Relaxed crystal structures

Zn2OTe (P-4m2), relaxed in r2SCAN+rVV10:
{"group": "P-4m2", "cell": {"a": 3.852, "c": 4.983}, "sites": [["Zn", "2g", 0, 0.5, 0.1583], ["O", "1a", 0, 0, 0], ["Te", "1c", 0.5, 0.5, 0.5]]}

Zn2OTe (I-42d), relaxed in r2SCAN+rVV10:
{"group": "I-42d", "cell": {"a": 5.265, "c": 10.527}, "sites": [["O", "4a", 0, 0, 0], ["Te", "4b", 0, 0, 0.5], ["Zn", "8d", 0.1464, 0.25, 0.125]]}

Zn2OTe (Pna21), relaxed in r2SCAN+rVV10:
{"group": "Pna2_1", "cell": {"a": 6.523, "b": 7.323, "c": 6.116}, "sites": [["O", "4a", 0.0657, 0.1292, 0], ["Te", "4a", 0.3934, 0.1187, 0.5029], ["Zn", "4a", 0.0336, 0.0779, 0.317], ["Zn", "4a", 0.3634, 0.1684, 0.9319]]}

Zn2OTe (Cm), relaxed in r2SCAN+rVV10:
{"group": "Im", "cell": {"a": 4.362, "b": 35.62, "c": 6.481, "beta": 90.42}, "sites": [["O", "2a", 0.75, 0, 0], ["O", "2a", 0.7644, 0, 0.5104], ["Zn", "2a", 0.512, 0, 0.2605], ["Zn", "2a", 0.5019, 0, 0.7478], ["Zn", "4b", 0.0492, 0.0403, 0.0123], ["Zn", "4b", 0.0097, 0.0457, 0.4893], ["O", "4b", 0.267, 0.0452, 0.255], ["O", "4b", 0.2503, 0.0475, 0.7574], ["Te", "4b", 0.7825, 0.1119, 0.5218], ["Zn", "4b", 0.2959, 0.104, 0.741], ["Te", "4b", 0.2926, 0.1596, 1.0152], ["Zn", "4b", 0.795, 0.1661, 0.2465], ["Te", "4b", 0.7898, 0.223, 0.5115], ["Zn", "4b", 0.2905, 0.2181, 0.7546]]}

Zn2OTe (P1), relaxed in r2SCAN+rVV10:
{"group": "P1", "cell": {"a": 4.408, "b": 4.358, "c": 33.978, "alpha": 91.88, "beta": 88.09, "gamma": 91.94}, "sites": [["Zn", "1a", 0.03, 0, 0], ["O", "1a", 0.265, 0.2444, 0.0355], ["O", "1a", 0.7762, 0.7734, 0.0354], ["Zn", "1a", 0.5131, 0.0169, 0.0676], ["Zn", "1a", 0.0126, 0.5163, 0.0657], ["O", "1a", 0.2525, 0.7718, 0.1049], ["O", "1a", 0.754, 0.2802, 0.1051], ["Zn", "1a", -0.003, 0.0345, 0.1367], ["Zn", "1a", 0.4936, 0.5332, 0.1374], ["O", "1a", 0.235, 0.2921, 0.1756], ["O", "1a", 0.7365, 0.7945, 0.1749], ["Zn", "1a", 0.4829, 0.0521, 0.2074], ["Zn", "1a", -0.0271, 0.5505, 0.2073], ["O", "1a", 0.2184, 0.8102, 0.2445], ["O", "1a", 0.7184, 0.3112, 0.2467], ["Zn", "1a", -0.0088, 0.0892, 0.2782], ["Zn", "1a", 0.4288, 0.5471, 0.2781], ["Te", "1a", 0.6917, -0.1631, 0.3373], ["Zn", "1a", 0.685, 0.3492, 0.3824], ["Te", "1a", 0.1739, 0.358, 0.4251], ["Zn", "1a", 0.162, -0.131, 0.47], ["Te", "1a", 0.6514, -0.1201, 0.5128], ["Zn", "1a", 0.6404, 0.391, 0.5576], ["Te", "1a", 0.1297, 0.4015, 0.6004], ["Zn", "1a", 0.1185, -0.0875, 0.6453], ["Te", "1a", 0.6078, -0.0769, 0.6881], ["Zn", "1a", 0.5967, 0.4342, 0.733], ["Te", "1a", 0.086, 0.4448, 0.7757], ["Zn", "1a", 0.0749, -0.0441, 0.8207], ["Te", "1a", 0.5643, -0.0336, 0.8632], ["Zn", "1a", 0.553, 0.4776, 0.9085], ["Te", "1a", 0.0425, 0.488, 0.9507]]}

Zn2OTe (P1), relaxed in r2SCAN+rVV10:
{"group": "P1", "cell": {"a": 6.257, "b": 5.747, "c": 44.368, "alpha": 91.3, "beta": 87.14, "gamma": 90.1}, "sites": [["O", "1a", 0, 0, 0], ["O", "1a", 0.4612, -0.0127, -0.0015], ["O", "1a", 0.229, 0.4788, -0.0007], ["O", "1a", 0.7267, 0.4985, -0.0006], ["Zn", "1a", -0.0258, 0.3264, 0.0146], ["Zn", "1a", 0.4703, 0.3158, 0.0139], ["Zn", "1a", 0.2249, 0.7863, 0.0165], ["Zn", "1a", 0.7274, 0.84, 0.0107], ["O", "1a", -0.0455, 0.3281, 0.0589], ["O", "1a", 0.4598, 0.3247, 0.0584], ["O", "1a", 0.2086, 0.8221, 0.0601], ["O", "1a", 0.7089, 0.8295, 0.0559], ["Zn", "1a", -0.0487, 0.0044, 0.072], ["Zn", "1a", 0.4569, 0.0037, 0.0726], ["Zn", "1a", 0.2033, 0.4977, 0.0734], ["Zn", "1a", 0.7015, 0.5124, 0.072], ["O", "1a", -0.0624, 0.015, 0.1165], ["O", "1a", 0.4387, 0.0141, 0.1172], ["O", "1a", 0.1863, 0.5144, 0.1176], ["O", "1a", 0.6869, 0.5157, 0.1166], ["Zn", "1a", -0.0695, 0.3396, 0.1311], ["Zn", "1a", 0.4322, 0.3417, 0.1312], ["Zn", "1a", 0.1805, 0.8419, 0.1312], ["Zn", "1a", 0.6853, 0.8408, 0.1312], ["O", "1a", -0.0826, 0.3443, 0.1756], ["O", "1a", 0.4114, 0.3482, 0.1757], ["O", "1a", 0.163, 0.8477, 0.1759], ["O", "1a", 0.6734, 0.8452, 0.1754], ["Zn", "1a", -0.089, 0.0287, 0.1916], ["Zn", "1a", 0.4157, 0.0219, 0.188], ["Zn", "1a", 0.1567, 0.5278, 0.1905], ["Zn", "1a", 0.6621, 0.5225, 0.1892], ["O", "1a", -0.1043, 0.0443, 0.2364], ["O", "1a", 0.4105, 0.026, 0.2322], ["O", "1a", 0.1419, 0.5463, 0.2357], ["O", "1a", 0.6418, 0.5218, 0.2331], ["Zn", "1a", -0.1108, 0.3723, 0.2536], ["Zn", "1a", 0.3858, 0.3527, 0.2457], ["Zn", "1a", 0.1492, 0.8729, 0.2492], ["Zn", "1a", 0.6429, 0.8535, 0.2492], ["Te", "1a", 0.1944, 0.1567, 0.2988], ["Te", "1a", 0.7169, 0.6535, 0.3004], ["Zn", "1a", 0.4438, 0.4068, 0.3331], ["Zn", "1a", 0.9438, 0.9118, 0.3357], ["Te", "1a", 0.6803, 0.171, 0.3695], ["Te", "1a", 0.1868, 0.6657, 0.3692], ["Zn", "1a", 0.9212, 0.426, 0.4039], ["Zn", "1a", 0.4211, 0.9235, 0.4041], ["Te", "1a", 0.1577, 0.1801, 0.439], ["Te", "1a", 0.6591, 0.681, 0.4392], ["Zn", "1a", 0.396, 0.4361, 0.4737], ["Zn", "1a", 0.8962, 0.9371, 0.474], ["Te", "1a", 0.6334, 0.1931, 0.509], ["Te", "1a", 0.134, 0.6924, 0.5089], ["Zn", "1a", 0.8714, 0.449, 0.5437], ["Zn", "1a", 0.3714, 0.9487, 0.5437], ["Te", "1a", 0.1088, 0.2049, 0.5788], ["Te", "1a", 0.609, 0.705, 0.5788], ["Zn", "1a", 0.3466, 0.461, 0.6135], ["Zn", "1a", 0.8467, 0.961, 0.6135], ["Te", "1a", 0.5841, 0.2172, 0.6486], ["Te", "1a", 0.0843, 0.7172, 0.6486], ["Zn", "1a", 0.8219, 0.4731, 0.6833], ["Zn", "1a", 0.3219, 0.9734, 0.6834], ["Te", "1a", 0.0592, 0.2293, 0.7185], ["Te", "1a", 0.5597, 0.7294, 0.7184], ["Zn", "1a", 0.297, 0.4859, 0.7531], ["Zn", "1a", 0.7974, 0.9849, 0.7533], ["Te", "1a", 0.534, 0.2413, 0.7882], ["Te", "1a", 0.0356, 0.7419, 0.7884], ["Zn", "1a", 0.7725, 0.4964, 0.8228], ["Zn", "1a", 0.2725, 0.9991, 0.8233], ["Te", "1a", 0.007, 0.2531, 0.8583], ["Te", "1a", 0.5125, 0.7538, 0.858], ["Zn", "1a", 0.244, 0.5152, 0.892], ["Zn", "1a", 0.7497, 1.0041, 0.8935], ["Te", "1a", 0.476, 0.2633, 0.9274], ["Te", "1a", 0.0016, 0.7784, 0.9289], ["Zn", "1a", 0.7357, 0.5117, 0.957], ["Zn", "1a", 0.2357, 0.046, 0.9684]]}

Zn2OTe (P41212), relaxed in r2SCAN+rVV10:
{"group": "P4_12_12", "cell": {"a": 6.363, "c": 7.463}, "sites": [["O", "4a", 0.2027, 0.2027, 0], ["Te", "4a", 0.8112, 0.8112, 0], ["Zn", "8b", 0.39, 0.2824, 0.7995]]}

Zn2OTe (P21), relaxed in r2SCAN+rVV10:
{"group": "P2_1", "cell": {"a": 6.269, "b": 5.8, "c": 26.887, "beta": 90.16}, "sites": [["Zn", "2a", 0.1155, 0, 0.4148], ["Zn", "2a", 0.1247, 0.9923, 0.6133], ["Zn", "2a", 0.1426, 0.3051, 0.5116], ["Zn", "2a", 0.2484, 0.3544, 0.7726], ["Zn", "2a", 0.2498, 0.8509, 0.8845], ["Zn", "2a", 0.2492, 0.3502, 0.0003], ["Zn", "2a", 0.2476, 0.3492, 0.23], ["Zn", "2a", 0.2531, 0.8494, 0.1132], ["Zn", "2a", 0.2754, 0.8317, 0.3183], ["Zn", "2a", 0.3601, 0.809, 0.5137], ["Zn", "2a", 0.3631, 0.4933, 0.4133], ["Zn", "2a", 0.3831, 0.4997, 0.6105], ["O", "2a", 0.1237, 0.3117, 0.3957], ["O", "2a", 0.1233, 0.9894, 0.4894], ["O", "2a", 0.1489, 0.3091, 0.5886], ["O", "2a", 0.3563, 0.8111, 0.3884], ["O", "2a", 0.3673, 0.8145, 0.5889], ["O", "2a", 0.3767, 0.4974, 0.4893], ["Te", "2a", 0.0016, 0.0993, 0.9427], ["Te", "2a", 0.0064, 0.0984, 0.1709], ["Te", "2a", 0.0244, 0.083, 0.7131], ["Te", "2a", 0.465, 0.6307, 0.714], ["Te", "2a", 0.497, 0.6014, 0.943], ["Te", "2a", 0.497, 0.6009, 0.1719]]}
